Relaxed surfaces of LiBiF6 (P-3)

Miller indices refer to the conventional cell with roughly a = 5.0 Å, c = 18.7 Å. A slab's termination, or an adsorbate's site, needn't be the most stable one. Unless it was free, the lattice is the bulk crystal's, which may come from another functional.

A (0001) slab (4 Bi, 24 F and 4 Li atoms), relaxed in r2SCAN+rVV10:
32
Lattice="5.1197 0 0 -2.5599 4.4338 0 0 0 30.3372" pbc="T T F"
F 1.723 0.012 7.371
F 4.248 1.486 7.371
F 1.709 2.936 7.371
Bi 0 2.956 8.341
F 0.798 1.601 9.668
F -1.572 2.942 9.668
F 0.774 4.325 9.668
Li 2.56 1.478 10.124
F 1.741 0.076 11.886
F 4.183 1.47 11.886
F 1.755 2.888 11.886
Bi 0 0 12.801
F 0.792 1.417 14.099
F -1.729 3.039 14.099
F 0.937 4.412 14.099
Li 2.56 1.478 15.161
Li 0 2.956 15.176
F 1.623 0.022 16.238
F 4.289 1.395 16.238
F 1.767 3.017 16.238
Bi 0 0 17.536
F 0.805 1.546 18.451
F -1.623 2.964 18.451
F 0.819 4.358 18.451
Li 0 2.956 20.213
F 1.786 0.109 20.669
F 4.132 1.492 20.669
F 1.762 2.833 20.669
Bi 2.56 1.478 21.996
F 0.851 1.498 22.966
F -1.688 2.948 22.966
F 0.837 4.422 22.966
